Relaxed structures from a DFT study of the reaction Si3H8(g) → SiH(SiH3)2* + H* (dissociative adsorption) at the two atoms of one dimer (bare Si and bare Si) on otherwise Cl-covered Si(001)-2×1

They can include metastable forms, forms that only their symmetry keeps from distorting, and reference structures, such as a clean host or a free molecule. Many lattices were held, and may come from another functional. Learned potentials proposed many of the starting structures, and made any amorphous part.

A slab (14 Cl, 40 H and 115 Si atoms), relaxed in r2SCAN+rVV10 with the first 64 atoms held:
169
Lattice="15.3748 0 0 0 15.3748 0 0 0 27.5" pbc="T T F"
H 1.922 0.789 6
H 5.766 0.789 6
H 9.609 0.789 6
H 13.453 0.789 6
H 1.922 3.055 6
H 5.766 3.055 6
H 9.609 3.055 6
H 13.453 3.055 6
H 1.922 4.633 6
H 5.766 4.633 6
H 9.609 4.633 6
H 13.453 4.633 6
H 1.922 6.899 6
H 5.766 6.899 6
H 9.609 6.899 6
H 13.453 6.899 6
H 1.922 8.476 6
H 5.766 8.476 6
H 9.609 8.476 6
H 13.453 8.476 6
H 1.922 10.742 6
H 5.766 10.742 6
H 9.609 10.742 6
H 13.453 10.742 6
H 1.922 12.32 6
H 5.766 12.32 6
H 9.609 12.32 6
H 13.453 12.32 6
H 1.922 14.586 6
H 5.766 14.586 6
H 9.609 14.586 6
H 13.453 14.586 6
Si 1.922 1.922 6.968
Si 5.766 1.922 6.968
Si 9.609 1.922 6.968
Si 13.453 1.922 6.968
Si 1.922 5.766 6.968
Si 5.766 5.766 6.968
Si 9.609 5.766 6.968
Si 13.453 5.766 6.968
Si 1.922 9.609 6.968
Si 5.766 9.609 6.968
Si 9.609 9.609 6.968
Si 13.453 9.609 6.968
Si 1.922 13.453 6.968
Si 5.766 13.453 6.968
Si 9.609 13.453 6.968
Si 13.453 13.453 6.968
Si 0 1.922 8.327
Si 3.844 1.922 8.327
Si 7.687 1.922 8.327
Si 11.531 1.922 8.327
Si 0 5.766 8.327
Si 3.844 5.766 8.327
Si 7.687 5.766 8.327
Si 11.531 5.766 8.327
Si 0 9.609 8.327
Si 3.844 9.609 8.327
Si 7.687 9.609 8.327
Si 11.531 9.609 8.327
Si 0 13.453 8.327
Si 3.844 13.453 8.327
Si 7.687 13.453 8.327
Si 11.531 13.453 8.327
Si 3.873 -0.001 9.682
Si 7.653 0.001 9.68
Si 11.559 0 9.681
Si 15.344 0 9.682
Si 3.878 3.844 9.682
Si 7.656 3.843 9.681
Si 11.563 3.842 9.677
Si 15.343 3.845 9.686
Si 3.878 7.688 9.682
Si 7.657 7.689 9.686
Si 11.554 7.688 9.684
Si 15.343 7.688 9.685
Si 3.879 11.53 9.685
Si 7.659 11.53 9.685
Si 11.563 11.532 9.68
Si 15.342 11.529 9.687
Si 9.614 3.843 10.95
Si 1.922 -0.001 10.962
Si 9.604 0.004 10.956
Si 1.925 3.841 10.958
Si 1.923 7.687 10.959
Si 9.608 7.695 10.97
Si 1.923 11.53 10.961
Si 9.615 11.532 10.959
Si 5.763 -0.001 11.115
Si 13.451 0.001 11.113
Si 5.767 3.848 11.12
Si 13.447 3.847 11.118
Si 5.764 7.688 11.121
Si 13.446 7.689 11.114
Si 5.77 11.522 11.124
Si 13.446 11.525 11.122
Si 1.923 1.922 12.283
Si 9.604 1.926 12.273
Si 1.926 5.763 12.277
Si 9.575 5.761 12.272
Si 1.925 9.608 12.282
Si 9.588 9.619 12.296
Si 1.921 13.451 12.283
Si 9.597 13.457 12.271
Si 5.763 1.921 12.508
Si 13.449 1.923 12.511
Si 5.786 5.767 12.519
Si 13.44 5.775 12.515
Si 5.793 9.603 12.528
Si 13.438 9.599 12.528
Si 5.765 13.451 12.51
Si 13.45 13.453 12.509
Si 0.09 5.759 13.749
Si 11.428 13.462 13.742
Si 0.09 1.92 13.758
Si 3.751 1.92 13.767
Si 7.776 1.926 13.754
Si 11.432 1.923 13.756
Si 3.759 5.763 13.756
Si 11.41 5.761 13.755
Si 7.791 5.851 13.782
Si 7.799 9.516 13.802
Si 0.091 9.608 13.76
Si 3.762 9.605 13.756
Si 11.421 9.61 13.798
Si 7.776 13.441 13.764
Si 0.089 13.451 13.761
Si 3.751 13.451 13.764
Si 10.504 7.675 14.803
Si 8.365 3.875 14.937
Si 0.706 -0.001 14.97
Si 8.388 0 14.964
Si 10.806 0.003 14.966
Si 0.71 3.842 14.967
Si 3.127 3.846 14.971
Si 10.784 3.845 14.95
Si 0.719 7.678 14.95
Si 3.137 7.684 14.967
Si 0.717 11.529 14.969
Si 3.134 11.524 14.969
Si 8.372 11.495 14.958
Si 10.793 11.557 14.96
Si 3.124 15.371 14.977
Si 8.166 7.672 15.269
H 11.271 7.525 16.381
Cl 7.681 0.008 16.898
Cl 11.507 0.029 16.903
Cl 15.366 0.002 16.901
Cl 0.005 3.842 16.904
Cl 3.81 3.845 16.915
Cl 7.681 3.854 16.889
Cl 11.522 3.913 16.884
Cl 15.368 7.645 16.887
Cl 3.836 7.685 16.906
Cl 0.029 11.531 16.913
Cl 3.825 11.528 16.909
Cl 7.697 11.513 16.912
Cl 11.563 11.682 16.88
Cl 3.812 15.368 16.918
H 9.967 9.307 17.345
Si 10.732 8.11 17.763
H 13.532 9.625 18.279
H 8.001 6.547 18.443
Si 9.379 6.624 18.967
Si 12.643 8.69 18.995
H 10.01 5.294 19.092
H 13.362 7.457 19.394
H 12.073 9.342 20.204
H 9.379 7.29 20.298

A slab (14 Cl, 40 H and 115 Si atoms), relaxed in r2SCAN+rVV10 with the first 64 atoms held:
169
Lattice="15.3748 0 0 0 15.3748 0 0 0 27.5" pbc="T T F"
H 1.922 0.789 6
H 5.766 0.789 6
H 9.609 0.789 6
H 13.453 0.789 6
H 1.922 3.055 6
H 5.766 3.055 6
H 9.609 3.055 6
H 13.453 3.055 6
H 1.922 4.633 6
H 5.766 4.633 6
H 9.609 4.633 6
H 13.453 4.633 6
H 1.922 6.899 6
H 5.766 6.899 6
H 9.609 6.899 6
H 13.453 6.899 6
H 1.922 8.476 6
H 5.766 8.476 6
H 9.609 8.476 6
H 13.453 8.476 6
H 1.922 10.742 6
H 5.766 10.742 6
H 9.609 10.742 6
H 13.453 10.742 6
H 1.922 12.32 6
H 5.766 12.32 6
H 9.609 12.32 6
H 13.453 12.32 6
H 1.922 14.586 6
H 5.766 14.586 6
H 9.609 14.586 6
H 13.453 14.586 6
Si 1.922 1.922 6.968
Si 5.766 1.922 6.968
Si 9.609 1.922 6.968
Si 13.453 1.922 6.968
Si 1.922 5.766 6.968
Si 5.766 5.766 6.968
Si 9.609 5.766 6.968
Si 13.453 5.766 6.968
Si 1.922 9.609 6.968
Si 5.766 9.609 6.968
Si 9.609 9.609 6.968
Si 13.453 9.609 6.968
Si 1.922 13.453 6.968
Si 5.766 13.453 6.968
Si 9.609 13.453 6.968
Si 13.453 13.453 6.968
Si 0 1.922 8.327
Si 3.844 1.922 8.327
Si 7.687 1.922 8.327
Si 11.531 1.922 8.327
Si 0 5.766 8.327
Si 3.844 5.766 8.327
Si 7.687 5.766 8.327
Si 11.531 5.766 8.327
Si 0 9.609 8.327
Si 3.844 9.609 8.327
Si 7.687 9.609 8.327
Si 11.531 9.609 8.327
Si 0 13.453 8.327
Si 3.844 13.453 8.327
Si 7.687 13.453 8.327
Si 11.531 13.453 8.327
Si 7.655 0.002 9.677
Si 11.567 0 9.675
Si 15.347 0 9.678
Si 3.875 3.845 9.684
Si 7.654 3.844 9.683
Si 11.557 3.844 9.681
Si 15.343 3.845 9.684
Si 3.878 7.688 9.688
Si 7.656 7.688 9.687
Si 11.554 7.689 9.686
Si 15.345 7.687 9.683
Si 3.88 11.528 9.687
Si 7.656 11.529 9.685
Si 11.559 11.53 9.681
Si 15.344 11.529 9.685
Si 3.875 15.373 9.68
Si 9.612 0.007 10.942
Si 1.922 3.845 10.961
Si 9.605 3.852 10.96
Si 1.923 7.686 10.962
Si 9.603 7.696 10.974
Si 1.924 11.529 10.961
Si 9.608 11.527 10.961
Si 1.923 15.371 10.958
Si 13.457 0.001 11.107
Si 5.765 3.85 11.123
Si 13.447 3.844 11.112
Si 5.769 7.688 11.13
Si 13.45 7.689 11.111
Si 5.771 11.518 11.129
Si 13.448 11.528 11.115
Si 5.765 15.371 11.112
Si 1.921 1.919 12.276
Si 9.616 1.922 12.266
Si 1.923 5.765 12.285
Si 9.594 5.769 12.288
Si 1.925 9.608 12.283
Si 9.604 9.618 12.302
Si 1.924 13.451 12.283
Si 9.61 13.463 12.255
Si 5.762 1.919 12.505
Si 13.452 1.919 12.504
Si 5.769 5.77 12.534
Si 13.434 5.768 12.504
Si 5.788 9.6 12.546
Si 13.438 9.606 12.514
Si 5.771 13.448 12.511
Si 13.461 13.456 12.5
Si 7.784 1.906 13.735
Si 0.077 5.76 13.743
Si 0.084 9.616 13.75
Si 7.795 13.445 13.745
Si 11.439 13.467 13.725
Si 0.09 1.915 13.752
Si 3.748 1.917 13.756
Si 11.441 1.92 13.754
Si 3.745 5.765 13.782
Si 7.785 5.783 13.793
Si 11.421 5.783 13.759
Si 3.752 9.6 13.772
Si 7.806 9.576 13.821
Si 11.43 9.588 13.781
Si 0.094 13.451 13.763
Si 3.755 13.45 13.76
Si 8.409 3.823 14.935
Si 10.86 11.55 14.944
Si 0.713 -0.001 14.972
Si 10.819 -0.001 14.96
Si 0.693 3.841 14.958
Si 3.109 3.831 14.967
Si 10.822 3.849 14.951
Si 0.671 7.685 14.95
Si 3.086 7.686 14.981
Si 10.806 7.675 15.022
Si 0.718 11.528 14.974
Si 3.136 11.528 14.971
Si 8.436 11.542 14.977
Si 3.132 15.371 14.971
Si 8.402 15.368 14.957
Si 8.385 7.661 15.105
H 11.4 7.657 16.388
Cl 11.694 11.677 16.825
Cl 0.014 0.005 16.907
Cl 7.69 0.005 16.888
Cl 11.519 0.014 16.895
Cl 7.737 3.746 16.884
Cl 3.766 3.784 16.917
Cl 15.358 3.84 16.89
Cl 11.497 3.892 16.899
Cl 15.289 7.683 16.867
Cl 0.048 11.526 16.92
Cl 3.853 11.526 16.901
Cl 7.783 11.708 16.93
Cl 3.837 15.366 16.904
Cl 3.672 7.691 16.959
H 6.445 9.028 17.039
Si 7.497 8.001 17.27
H 10.18 9.674 17.828
H 5.588 5.483 18.123
Si 9.206 8.879 18.607
Si 6.599 6.386 18.703
H 9.922 7.73 19.22
H 7.696 5.609 19.326
H 8.618 9.716 19.682
H 5.959 7.223 19.754

A slab (14 Cl, 40 H and 115 Si atoms), relaxed in r2SCAN+rVV10 with the first 64 atoms held:
169
Lattice="15.3748 0 0 0 15.3748 0 0 0 27.5" pbc="T T F"
H 1.922 0.789 6
H 5.766 0.789 6
H 9.609 0.789 6
H 13.453 0.789 6
H 1.922 3.055 6
H 5.766 3.055 6
H 9.609 3.055 6
H 13.453 3.055 6
H 1.922 4.633 6
H 5.766 4.633 6
H 9.609 4.633 6
H 13.453 4.633 6
H 1.922 6.899 6
H 5.766 6.899 6
H 9.609 6.899 6
H 13.453 6.899 6
H 1.922 8.476 6
H 5.766 8.476 6
H 9.609 8.476 6
H 13.453 8.476 6
H 1.922 10.742 6
H 5.766 10.742 6
H 9.609 10.742 6
H 13.453 10.742 6
H 1.922 12.32 6
H 5.766 12.32 6
H 9.609 12.32 6
H 13.453 12.32 6
H 1.922 14.586 6
H 5.766 14.586 6
H 9.609 14.586 6
H 13.453 14.586 6
Si 1.922 1.922 6.968
Si 5.766 1.922 6.968
Si 9.609 1.922 6.968
Si 13.453 1.922 6.968
Si 1.922 5.766 6.968
Si 5.766 5.766 6.968
Si 9.609 5.766 6.968
Si 13.453 5.766 6.968
Si 1.922 9.609 6.968
Si 5.766 9.609 6.968
Si 9.609 9.609 6.968
Si 13.453 9.609 6.968
Si 1.922 13.453 6.968
Si 5.766 13.453 6.968
Si 9.609 13.453 6.968
Si 13.453 13.453 6.968
Si 0 1.922 8.327
Si 3.844 1.922 8.327
Si 7.687 1.922 8.327
Si 11.531 1.922 8.327
Si 0 5.766 8.327
Si 3.844 5.766 8.327
Si 7.687 5.766 8.327
Si 11.531 5.766 8.327
Si 0 9.609 8.327
Si 3.844 9.609 8.327
Si 7.687 9.609 8.327
Si 11.531 9.609 8.327
Si 0 13.453 8.327
Si 3.844 13.453 8.327
Si 7.687 13.453 8.327
Si 11.531 13.453 8.327
Si 3.871 0.001 9.682
Si 7.656 0 9.681
Si 11.566 0.001 9.677
Si 15.344 -0.001 9.682
Si 3.873 3.845 9.684
Si 7.654 3.842 9.678
Si 11.564 3.843 9.68
Si 15.339 3.844 9.684
Si 3.874 7.688 9.683
Si 7.665 7.688 9.685
Si 11.561 7.689 9.687
Si 15.339 7.688 9.684
Si 3.873 11.53 9.684
Si 7.656 11.532 9.68
Si 11.561 11.53 9.684
Si 15.337 11.529 9.687
Si 9.607 3.842 10.948
Si 1.921 -0.001 10.962
Si 9.614 0.002 10.95
Si 1.919 3.843 10.96
Si 1.92 7.687 10.959
Si 9.611 7.694 10.973
Si 1.919 11.532 10.96
Si 9.606 11.53 10.958
Si 5.763 0.002 11.112
Si 5.767 3.844 11.114
Si 13.45 3.85 11.123
Si 5.77 7.688 11.112
Si 13.451 7.689 11.124
Si 5.768 11.529 11.117
Si 13.445 11.519 11.129
Si 13.453 15.372 11.116
Si 1.92 1.922 12.283
Si 9.614 1.922 12.268
Si 1.919 5.766 12.28
Si 9.645 5.756 12.273
Si 1.917 9.609 12.279
Si 9.633 9.62 12.298
Si 1.921 13.452 12.284
Si 9.621 13.457 12.266
Si 5.763 1.923 12.511
Si 13.452 1.92 12.507
Si 5.772 5.77 12.51
Si 13.432 5.771 12.526
Si 5.773 9.603 12.516
Si 13.419 9.6 12.539
Si 13.447 13.449 12.513
Si 5.759 13.454 12.507
Si 7.785 1.921 13.747
Si 7.8 5.745 13.743
Si 7.786 13.464 13.728
Si 0.09 1.924 13.762
Si 3.749 1.92 13.763
Si 11.438 1.919 13.752
Si 0.087 5.772 13.761
Si 3.754 5.761 13.754
Si 11.425 5.843 13.792
Si 11.412 9.517 13.823
Si 0.084 9.606 13.758
Si 3.751 9.613 13.753
Si 7.787 9.615 13.779
Si 11.435 13.439 13.768
Si 0.088 13.453 13.761
Si 3.749 13.452 13.767
Si 8.679 7.671 14.775
Si 10.851 3.864 14.939
Si 0.707 0.001 14.971
Si 3.125 -0.001 14.976
Si 8.401 0.001 14.96
Si 0.708 3.85 14.97
Si 3.126 3.844 14.97
Si 8.43 3.835 14.951
Si 0.726 7.691 14.971
Si 3.146 7.687 14.958
Si 0.704 11.528 14.968
Si 3.122 11.528 14.972
Si 10.823 11.499 14.968
Si 8.399 11.56 14.954
Si 10.818 15.371 14.965
Si 11.01 7.661 15.277
H 7.931 7.475 16.306
Cl 7.566 11.702 16.844
Cl -0.001 0.006 16.905
Cl 7.69 0.023 16.892
Cl 11.511 0 16.905
Cl 3.833 3.847 16.906
Cl 11.553 3.819 16.883
Cl 0.003 3.857 16.906
Cl 7.675 3.869 16.877
Cl 0.047 7.705 16.918
Cl 3.911 7.685 16.879
Cl 3.807 11.513 16.915
Cl 11.485 11.525 16.927
Cl 15.372 11.531 16.903
Cl 3.824 15.371 16.913
H 9.141 9.411 17.164
Si 8.449 8.195 17.631
H 12.806 6.5 18.032
H 7.103 8.536 18.163
H 9.543 5.376 18.505
H 12.169 8.814 18.478
Si 9.778 6.774 18.927
Si 12.035 7.404 18.911
H 9.184 6.956 20.282
H 12.533 7.275 20.307

A slab (14 Cl, 40 H and 115 Si atoms), relaxed in r2SCAN+rVV10 with the first 64 atoms held:
169
Lattice="15.3748 0 0 0 15.3748 0 0 0 27.5" pbc="T T F"
H 1.922 0.789 6
H 5.766 0.789 6
H 9.609 0.789 6
H 13.453 0.789 6
H 1.922 3.055 6
H 5.766 3.055 6
H 9.609 3.055 6
H 13.453 3.055 6
H 1.922 4.633 6
H 5.766 4.633 6
H 9.609 4.633 6
H 13.453 4.633 6
H 1.922 6.899 6
H 5.766 6.899 6
H 9.609 6.899 6
H 13.453 6.899 6
H 1.922 8.476 6
H 5.766 8.476 6
H 9.609 8.476 6
H 13.453 8.476 6
H 1.922 10.742 6
H 5.766 10.742 6
H 9.609 10.742 6
H 13.453 10.742 6
H 1.922 12.32 6
H 5.766 12.32 6
H 9.609 12.32 6
H 13.453 12.32 6
H 1.922 14.586 6
H 5.766 14.586 6
H 9.609 14.586 6
H 13.453 14.586 6
Si 1.922 1.922 6.968
Si 5.766 1.922 6.968
Si 9.609 1.922 6.968
Si 13.453 1.922 6.968
Si 1.922 5.766 6.968
Si 5.766 5.766 6.968
Si 9.609 5.766 6.968
Si 13.453 5.766 6.968
Si 1.922 9.609 6.968
Si 5.766 9.609 6.968
Si 9.609 9.609 6.968
Si 13.453 9.609 6.968
Si 1.922 13.453 6.968
Si 5.766 13.453 6.968
Si 9.609 13.453 6.968
Si 13.453 13.453 6.968
Si 0 1.922 8.327
Si 3.844 1.922 8.327
Si 7.687 1.922 8.327
Si 11.531 1.922 8.327
Si 0 5.766 8.327
Si 3.844 5.766 8.327
Si 7.687 5.766 8.327
Si 11.531 5.766 8.327
Si 0 9.609 8.327
Si 3.844 9.609 8.327
Si 7.687 9.609 8.327
Si 11.531 9.609 8.327
Si 0 13.453 8.327
Si 3.844 13.453 8.327
Si 7.687 13.453 8.327
Si 11.531 13.453 8.327
Si 3.871 0 9.679
Si 7.654 0.001 9.679
Si 11.563 0 9.679
Si 15.343 0 9.685
Si 3.88 3.845 9.685
Si 7.654 3.841 9.677
Si 11.564 3.843 9.678
Si 15.346 3.844 9.683
Si 3.878 7.688 9.684
Si 7.656 7.69 9.686
Si 11.552 7.688 9.685
Si 15.343 7.689 9.685
Si 3.881 11.528 9.688
Si 7.66 11.531 9.684
Si 11.564 11.531 9.681
Si 15.344 11.53 9.686
Si 9.609 3.839 10.944
Si 1.922 -0.001 10.963
Si 9.609 0.006 10.95
Si 1.925 3.843 10.959
Si 1.923 7.687 10.96
Si 9.606 7.696 10.973
Si 1.924 11.53 10.962
Si 9.615 11.53 10.959
Si 5.76 0 11.109
Si 13.45 0.001 11.117
Si 13.453 3.844 11.115
Si 5.773 3.853 11.123
Si 5.765 7.688 11.123
Si 13.446 7.691 11.114
Si 5.776 11.519 11.126
Si 13.45 11.527 11.122
Si 1.923 1.922 12.283
Si 9.609 1.925 12.27
Si 1.928 5.764 12.28
Si 9.566 5.754 12.264
Si 1.927 9.607 12.284
Si 9.585 9.621 12.303
Si 1.922 13.452 12.285
Si 9.604 13.46 12.263
Si 5.763 1.921 12.503
Si 13.45 1.924 12.514
Si 5.8 5.773 12.527
Si 13.452 5.771 12.508
Si 5.804 9.6 12.534
Si 13.444 9.602 12.527
Si 5.761 13.453 12.503
Si 13.449 13.452 12.513
Si 7.778 1.925 13.743
Si 11.413 5.743 13.72
Si 3.768 5.761 13.749
Si 7.777 13.455 13.74
Si 11.425 13.46 13.748
Si 0.092 1.919 13.761
Si 3.753 1.922 13.762
Si 11.432 1.928 13.762
Si 0.096 5.763 13.76
Si 7.804 5.861 13.807
Si 7.806 9.508 13.824
Si 0.094 9.601 13.767
Si 3.768 9.612 13.753
Si 11.427 9.625 13.794
Si 0.089 13.452 13.763
Si 3.751 13.451 13.765
Si 10.54 7.666 14.754
Si 8.355 3.868 14.936
Si 8.344 11.514 14.942
Si 0.712 -0.001 14.975
Si 3.132 0.001 14.973
Si 8.39 0.002 14.959
Si 10.807 0.006 14.965
Si 0.713 3.841 14.969
Si 3.132 3.848 14.97
Si 10.774 3.85 14.957
Si 0.753 7.678 14.963
Si 3.166 7.686 14.956
Si 0.709 11.527 14.968
Si 3.127 11.526 14.973
Si 10.766 11.56 14.972
Si 8.222 7.675 15.316
H 11.374 7.396 16.235
Cl 3.837 0.006 16.907
Cl 7.691 0.005 16.896
Cl 11.512 0.03 16.9
Cl 0.001 3.84 16.904
Cl 7.621 3.796 16.865
Cl 3.815 3.855 16.912
Cl 11.485 3.929 16.899
Cl 0.132 7.634 16.935
Cl 3.883 7.689 16.889
Cl 3.799 11.527 16.919
Cl 15.362 11.514 16.901
Cl 7.583 11.615 16.861
Cl 11.47 11.688 16.916
Cl 0.011 15.372 16.912
H 12.861 9.059 17.069
Si 11.899 8.055 17.567
H 9.255 9.685 17.861
H 12.593 6.871 18.127
H 9.232 5.722 18.353
Si 9.998 8.743 18.724
H 7.343 7.041 19.132
Si 8.799 6.807 19.261
H 10.513 9.46 19.922
H 9.129 6.423 20.657

A slab (14 Cl, 40 H and 115 Si atoms), relaxed in r2SCAN+rVV10 with the first 64 atoms held:
169
Lattice="15.3748 0 0 0 15.3748 0 0 0 27.5" pbc="T T F"
H 1.922 0.789 6
H 5.766 0.789 6
H 9.609 0.789 6
H 13.453 0.789 6
H 1.922 3.055 6
H 5.766 3.055 6
H 9.609 3.055 6
H 13.453 3.055 6
H 1.922 4.633 6
H 5.766 4.633 6
H 9.609 4.633 6
H 13.453 4.633 6
H 1.922 6.899 6
H 5.766 6.899 6
H 9.609 6.899 6
H 13.453 6.899 6
H 1.922 8.476 6
H 5.766 8.476 6
H 9.609 8.476 6
H 13.453 8.476 6
H 1.922 10.742 6
H 5.766 10.742 6
H 9.609 10.742 6
H 13.453 10.742 6
H 1.922 12.32 6
H 5.766 12.32 6
H 9.609 12.32 6
H 13.453 12.32 6
H 1.922 14.586 6
H 5.766 14.586 6
H 9.609 14.586 6
H 13.453 14.586 6
Si 1.922 1.922 6.968
Si 5.766 1.922 6.968
Si 9.609 1.922 6.968
Si 13.453 1.922 6.968
Si 1.922 5.766 6.968
Si 5.766 5.766 6.968
Si 9.609 5.766 6.968
Si 13.453 5.766 6.968
Si 1.922 9.609 6.968
Si 5.766 9.609 6.968
Si 9.609 9.609 6.968
Si 13.453 9.609 6.968
Si 1.922 13.453 6.968
Si 5.766 13.453 6.968
Si 9.609 13.453 6.968
Si 13.453 13.453 6.968
Si 0 1.922 8.327
Si 3.844 1.922 8.327
Si 7.687 1.922 8.327
Si 11.531 1.922 8.327
Si 0 5.766 8.327
Si 3.844 5.766 8.327
Si 7.687 5.766 8.327
Si 11.531 5.766 8.327
Si 0 9.609 8.327
Si 3.844 9.609 8.327
Si 7.687 9.609 8.327
Si 11.531 9.609 8.327
Si 0 13.453 8.327
Si 3.844 13.453 8.327
Si 7.687 13.453 8.327
Si 11.531 13.453 8.327
Si 3.875 0.001 9.683
Si 7.656 -0.001 9.679
Si 11.564 0.001 9.678
Si 15.345 -0.001 9.679
Si 3.875 3.845 9.685
Si 7.654 3.843 9.678
Si 11.561 3.843 9.681
Si 15.339 3.845 9.683
Si 3.876 7.687 9.685
Si 7.665 7.688 9.686
Si 11.561 7.688 9.687
Si 15.34 7.688 9.683
Si 3.874 11.529 9.686
Si 7.655 11.532 9.681
Si 11.559 11.53 9.684
Si 15.336 11.529 9.687
Si 1.921 0.001 10.959
Si 9.61 0.001 10.951
Si 1.919 3.842 10.957
Si 9.605 3.844 10.952
Si 1.92 7.688 10.958
Si 9.611 7.692 10.975
Si 1.919 11.531 10.959
Si 9.604 11.53 10.958
Si 5.767 0.004 11.116
Si 5.77 3.846 11.119
Si 13.448 3.851 11.12
Si 5.772 7.688 11.117
Si 13.453 7.687 11.121
Si 5.769 11.528 11.121
Si 13.444 11.518 11.126
Si 13.456 15.37 11.11
Si 1.921 1.922 12.28
Si 9.606 1.921 12.267
Si 1.918 5.764 12.276
Si 9.644 5.759 12.282
Si 1.916 9.609 12.282
Si 9.631 9.619 12.296
Si 1.921 13.454 12.279
Si 9.621 13.456 12.268
Si 5.772 1.926 12.517
Si 13.458 1.918 12.498
Si 5.779 5.772 12.519
Si 13.429 5.77 12.524
Si 5.775 9.602 12.525
Si 13.416 9.599 12.533
Si 13.449 13.449 12.508
Si 5.765 13.455 12.509
Si 11.441 1.911 13.73
Si 3.752 5.762 13.75
Si 7.789 13.465 13.737
Si 0.091 1.923 13.76
Si 3.752 1.921 13.759
Si 7.79 1.931 13.767
Si 0.085 5.763 13.754
Si 7.808 5.757 13.765
Si 11.427 5.852 13.799
Si 11.41 9.509 13.815
Si 0.078 9.606 13.753
Si 3.749 9.611 13.762
Si 7.793 9.615 13.787
Si 11.44 13.437 13.763
Si 0.089 13.453 13.756
Si 3.75 13.456 13.759
Si 8.691 7.681 14.803
Si 10.885 3.852 14.925
Si 0.708 -0.001 14.969
Si 3.126 0.001 14.972
Si 8.409 0.004 14.965
Si 0.715 3.846 14.969
Si 3.132 3.844 14.964
Si 8.463 3.848 14.969
Si 0.701 7.685 14.965
Si 3.119 7.681 14.952
Si 0.701 11.527 14.964
Si 3.117 11.535 14.964
Si 10.84 11.493 14.961
Si 8.42 11.56 14.954
Si 10.826 15.369 14.96
Si 11.029 7.669 15.297
H 7.833 7.58 16.341
Cl 11.677 3.72 16.829
Cl 0.002 0.001 16.902
Cl 3.829 0.002 16.909
Cl 7.704 0.033 16.901
Cl 0.049 3.845 16.917
Cl 3.847 3.846 16.898
Cl 7.764 3.931 16.92
Cl 3.846 7.652 16.891
Cl 15.366 7.682 16.899
Cl 0.005 11.532 16.902
Cl 11.501 11.507 16.92
Cl 3.797 11.553 16.912
Cl 7.645 11.696 16.872
Cl 11.525 15.36 16.898
H 9.208 9.281 17.336
Si 8.342 8.152 17.738
H 10.45 5.744 18.086
H 5.602 9.806 18.279
Si 9.515 6.517 18.92
Si 6.472 8.838 18.971
H 5.719 7.641 19.409
H 8.536 5.643 19.606
H 10.252 7.316 19.934
H 7.114 9.473 20.154
